Relaxed point defects in SbPO5 (P4/n)

Each is one defect in a periodic cell, named by the atoms that it adds and removes. Nearby atoms may have rearranged, and its site needn't be the most stable one. Unless it was free, the lattice is the bulk crystal's, which may come from another functional.

One interstitial H atom (HO60P12Sb12, charge -1), loosely relaxed in r2SCAN+rVV10:
85
Lattice="-6.3028 6.3028 -3.8307 6.3028 6.3028 -3.8307 0 -6.3028 -7.6615" pbc="T T T"
P 1.564 4.755 -13.382
O -1.965 2.792 -12.565
O 0.345 4.304 -12.559
Sb -1.547 4.735 -12.603
O -1.123 6.668 -12.56
O -4.623 1.538 -12.299
O 1.543 1.517 -12.299
H -2.195 -0.47 -10.778
O -1.558 4.78 -10.713
O -5.143 -0.376 -10.479
O -0.355 2.029 -10.471
O 1.193 -0.385 -10.384
O -2.729 1.141 -10.398
O 3.532 1.166 -10.402
Sb -4.71 1.566 -10.389
Sb 1.583 1.568 -10.389
O -4.296 3.513 -10.395
O 1.988 3.522 -10.435
O 1.197 5.936 -10.405
Sb 1.595 7.875 -10.394
O -0.357 8.267 -10.437
P 1.642 -1.606 -9.553
P 4.751 1.576 -9.564
P 1.595 4.719 -9.558
P -1.565 7.883 -9.581
P -1.516 1.626 -9.536
O -2.006 2.857 -8.767
Sb -1.564 4.759 -8.83
O 2.861 -1.153 -8.734
O -3.638 -1.088 -8.659
O 4.374 2.744 -8.664
O 0.364 4.322 -8.734
O -3.499 5.167 -8.724
O -1.162 6.686 -8.715
O 0.378 10.616 -8.728
O -2.097 -3.694 -8.636
O 0.569 -2.1 -8.641
Sb -1.529 -1.621 -8.582
O -1.065 0.533 -8.636
O 2.756 5.101 -8.649
O -4.737 1.586 -8.468
O 1.617 1.628 -8.462
O 1.593 7.912 -8.472
O -1.542 4.712 -6.946
O 4.722 4.664 -6.784
O -1.566 -1.554 -6.656
O -2.779 7.525 -6.661
O -0.354 8.307 -6.65
O -0.358 -4.334 -6.622
O 1.201 -0.379 -6.615
O -2.761 1.205 -6.585
O 3.527 1.187 -6.598
Sb 1.572 1.571 -6.561
O -0.366 1.982 -6.572
O -4.348 3.526 -6.641
O 1.964 3.523 -6.592
O 1.192 5.94 -6.611
O 3.528 7.416 -6.634
Sb 1.599 7.899 -6.56
O 1.984 9.843 -6.582
P -4.753 4.735 -5.786
P -1.572 7.919 -5.8
P 1.59 -1.572 -5.726
P -1.562 1.575 -5.702
P 1.588 4.74 -5.741
Sb -1.569 4.739 -5.089
O -3.533 5.142 -4.972
O -1.181 6.706 -4.966
O -1.948 2.803 -4.861
O 4.341 2.768 -4.873
O 0.377 4.364 -4.878
Sb 4.734 4.701 -4.889
O 2.791 5.124 -4.877
O 5.16 6.604 -4.903
O 0.418 -1.951 -4.833
Sb -1.566 -1.58 -4.815
O -1.181 0.405 -4.805
O 1.542 1.579 -4.64
O -1.708 4.954 -3.191
O 4.744 4.71 -3.017
O 1.141 -0.352 -2.799
O 2.039 3.531 -2.827
Sb 1.563 1.601 -2.73
O -0.388 2.002 -2.702
P -1.608 1.525 -1.877

One interstitial H atom (HO60P12Sb12, atomic moments summing to 0.9 μB), loosely relaxed in r2SCAN+rVV10:
85
Lattice="-6.3028 6.3028 -3.8307 6.3028 6.3028 -3.8307 0 -6.3028 -7.6615" pbc="T T T"
P 1.576 4.737 -13.386
O -1.952 2.785 -12.55
Sb -1.562 4.733 -12.596
O 0.363 4.339 -12.539
O -1.156 6.672 -12.547
O 1.566 1.549 -12.301
O -4.649 1.556 -12.3
H -2.217 -0.459 -10.745
O -1.571 4.753 -10.705
O -5.099 -0.375 -10.458
O 1.197 -0.372 -10.413
O -2.736 1.129 -10.411
O 3.537 1.187 -10.425
Sb -4.716 1.574 -10.391
Sb 1.593 1.577 -10.392
O -0.353 1.982 -10.45
O -4.319 3.516 -10.424
O 1.987 3.524 -10.44
O 1.216 5.937 -10.422
Sb 1.59 7.879 -10.392
O -0.357 8.266 -10.44
P 1.611 -1.587 -9.572
P 4.745 1.578 -9.564
P 1.598 4.724 -9.565
P -1.564 7.886 -9.578
P -1.53 1.6 -9.543
Sb -1.562 4.748 -8.816
O -2.015 -3.581 -8.682
O 0.445 -2.026 -8.701
O 2.815 -1.183 -8.716
O -3.563 -1.148 -8.676
O -1.124 0.44 -8.66
O -1.979 2.819 -8.746
O 4.367 2.764 -8.681
O 0.372 4.332 -8.733
O -3.504 5.135 -8.719
O 2.776 5.098 -8.668
O -1.17 6.682 -8.716
O 0.381 10.64 -8.709
Sb -1.551 -1.593 -8.607
O -4.712 1.573 -8.472
O 1.596 1.607 -8.468
O 1.601 7.901 -8.47
O -1.542 4.696 -6.93
O 4.735 4.699 -6.798
O -1.561 -1.556 -6.718
O -0.358 -4.339 -6.615
O 1.202 -0.377 -6.616
O -2.763 1.218 -6.588
O 3.53 1.195 -6.602
Sb 1.581 1.572 -6.562
O -0.364 1.961 -6.587
O -4.349 3.526 -6.629
O 1.954 3.523 -6.591
O 1.197 5.936 -6.606
O -2.773 7.518 -6.648
O 3.532 7.463 -6.611
Sb 1.591 7.888 -6.562
O -0.355 8.289 -6.635
O 1.98 9.834 -6.587
P -4.742 4.732 -5.768
P -1.569 7.906 -5.782
P 1.588 -1.574 -5.735
P -1.559 1.573 -5.71
P 1.589 4.737 -5.734
Sb -1.56 4.727 -5.067
O 0.4 -1.955 -4.854
O 4.352 2.779 -4.874
O 0.38 4.368 -4.857
Sb 4.737 4.718 -4.897
O -3.517 5.125 -4.94
O 2.792 5.119 -4.869
O 5.137 6.649 -4.878
O -1.188 6.689 -4.936
Sb -1.564 -1.58 -4.843
O -1.191 0.387 -4.824
O -1.925 2.794 -4.842
O 1.549 1.575 -4.642
O -1.715 4.962 -3.107
O 4.742 4.724 -3.011
O 1.165 -0.358 -2.79
O 2 3.526 -2.803
Sb 1.578 1.587 -2.735
O -0.369 1.994 -2.731
P -1.582 1.554 -1.892

One interstitial H atom (HO120P24Sb24, charge +1), loosely relaxed in r2SCAN+rVV10:
169
Lattice="-12.6055 0 0 0 -12.6055 0 -6.3028 -6.3028 11.4922" pbc="T T T"
H -9.014 -8.524 0.768
O -8.125 -8.031 0.786
O -1.568 -7.875 0.824
O -7.878 -1.567 0.823
O -1.572 -1.573 0.812
O -11.397 -12.976 1.039
O -5.109 -12.972 1.047
O -2.771 -11.398 1.041
O -12.962 -10.631 1.048
O -4.35 -9.08 1.037
O -5.137 -6.67 1.046
O -9.087 -5.119 1.046
O -2.784 -5.112 1.048
O -12.98 -4.353 1.045
O -6.675 -4.345 1.036
O -10.642 -2.777 1.044
O -4.349 -2.775 1.045
O -9.072 -11.371 1.051
Sb -11.026 -11.037 1.094
Sb -4.72 -11.032 1.09
O -6.671 -10.63 1.064
O -10.57 -9.052 1.088
O -11.393 -6.67 1.063
Sb -11.035 -4.714 1.09
Sb -4.725 -4.718 1.089
P -7.866 -11.027 1.931
P -1.567 -11.021 1.911
P -4.731 -7.876 1.896
P -7.879 -4.724 1.897
P -1.579 -4.73 1.914
P -11.023 -1.574 1.913
P -4.728 -1.571 1.914
P -11.035 -7.852 1.956
O -5.964 -8.276 2.731
Sb -1.593 -7.875 2.744
O -7.478 -5.963 2.725
Sb -7.875 -1.58 2.744
Sb -1.574 -1.573 2.714
O -9.818 -13.8 2.778
O -3.519 -13.799 2.774
O -13.794 -12.231 2.768
O -7.501 -12.23 2.793
O -8.259 -9.81 2.799
O -1.951 -9.819 2.779
O -12.236 -8.27 2.785
Sb -7.874 -7.875 2.847
O -9.814 -7.476 2.816
O -3.544 -7.495 2.778
O -13.804 -5.936 2.781
O -8.254 -3.537 2.782
O -1.954 -3.52 2.774
O -5.931 -1.953 2.782
O -12.232 -1.95 2.771
O -11.019 -11.016 3.009
O -4.729 -11.019 3.01
O -11.023 -4.734 3.01
O -4.737 -4.733 3.008
O -14.177 -14.177 4.606
O -7.879 -14.188 4.649
O -14.187 -7.878 4.647
O -7.851 -7.853 4.705
O -11.394 -12.972 4.867
O -5.105 -12.974 4.871
O -9.082 -11.396 4.884
O -2.779 -11.396 4.867
Sb -11.028 -11.026 4.924
Sb -4.727 -11.029 4.92
O -12.971 -10.644 4.868
O -6.674 -10.646 4.884
O -10.645 -9.079 4.884
O -4.367 -9.079 4.876
O -11.399 -6.674 4.884
O -5.11 -6.679 4.877
O -9.077 -5.114 4.879
O -2.782 -5.108 4.869
Sb -11.024 -4.726 4.921
Sb -4.728 -4.731 4.918
O -12.972 -4.356 4.869
O -6.676 -4.37 4.876
O -10.642 -2.781 4.866
O -4.355 -2.783 4.87
P -11.019 -14.181 5.733
P -4.729 -14.181 5.736
P -14.179 -11.021 5.735
P -14.18 -4.732 5.734
P -7.876 -11.026 5.756
P -11.026 -7.877 5.757
P -4.732 -7.878 5.754
P -7.877 -4.734 5.755
Sb -14.176 -14.179 6.498
O -14.554 -16.122 6.591
O -8.251 -16.129 6.616
O -12.234 -14.555 6.587
O -5.931 -14.557 6.609
Sb -7.876 -14.182 6.574
O -16.12 -13.808 6.594
O -9.822 -13.808 6.613
O -13.805 -12.236 6.59
O -7.501 -12.235 6.618
O -14.554 -9.824 6.613
O -8.253 -9.82 6.623
O -12.235 -8.255 6.617
O -5.932 -8.251 6.633
Sb -14.183 -7.878 6.574
Sb -7.876 -7.877 6.621
O -16.129 -7.503 6.617
O -9.821 -7.502 6.626
O -13.805 -5.932 6.609
O -7.504 -5.932 6.634
O -11.035 -11.032 6.847
O -4.721 -11.027 6.844
O -11.021 -4.72 6.845
O -4.73 -4.734 6.842
O -14.15 -14.172 8.396
O -7.877 -14.185 8.485
O -14.181 -7.878 8.485
O -7.877 -7.876 8.506
O -12.974 -16.957 8.697
O -6.67 -16.952 8.72
O -16.961 -15.388 8.691
O -10.681 -15.384 8.727
O -11.418 -12.976 8.719
O -5.103 -12.976 8.699
O -15.387 -11.422 8.72
O -9.084 -11.409 8.714
O -12.979 -10.673 8.721
O -6.675 -10.652 8.713
O -16.952 -9.084 8.719
O -10.654 -9.083 8.714
O -11.407 -6.674 8.714
O -5.106 -6.672 8.726
O -15.389 -5.104 8.701
O -9.082 -5.1 8.719
Sb -17.335 -17.336 8.75
Sb -11.027 -17.336 8.753
Sb -17.335 -11.028 8.751
Sb -11.027 -11.028 8.754
P -14.178 -17.34 9.558
P -7.876 -17.33 9.587
P -17.343 -14.186 9.556
P -11.03 -14.172 9.588
P -14.187 -11.03 9.585
P -7.879 -11.03 9.581
P -17.331 -7.881 9.588
P -11.03 -7.878 9.582
Sb -14.167 -14.173 10.257
O -14.548 -16.108 10.41
Sb -7.876 -14.179 10.407
O -16.111 -13.821 10.413
O -7.501 -12.236 10.448
O -8.256 -9.825 10.448
O -12.236 -8.256 10.449
Sb -14.18 -7.877 10.406
Sb -7.878 -7.878 10.413
O -9.824 -7.5 10.448
O -13.811 -5.922 10.448
O -8.253 -16.123 10.452
O -5.92 -14.551 10.453
O -12.249 -14.528 10.477
O -9.829 -13.803 10.459
O -13.821 -12.25 10.466
O -14.559 -9.83 10.456
O -5.931 -8.259 10.452
O -16.124 -7.499 10.451
O -7.496 -5.931 10.452
O -17.301 -17.278 10.682
O -11.047 -17.323 10.677
O -17.33 -11.049 10.676
O -11.036 -11.037 10.676
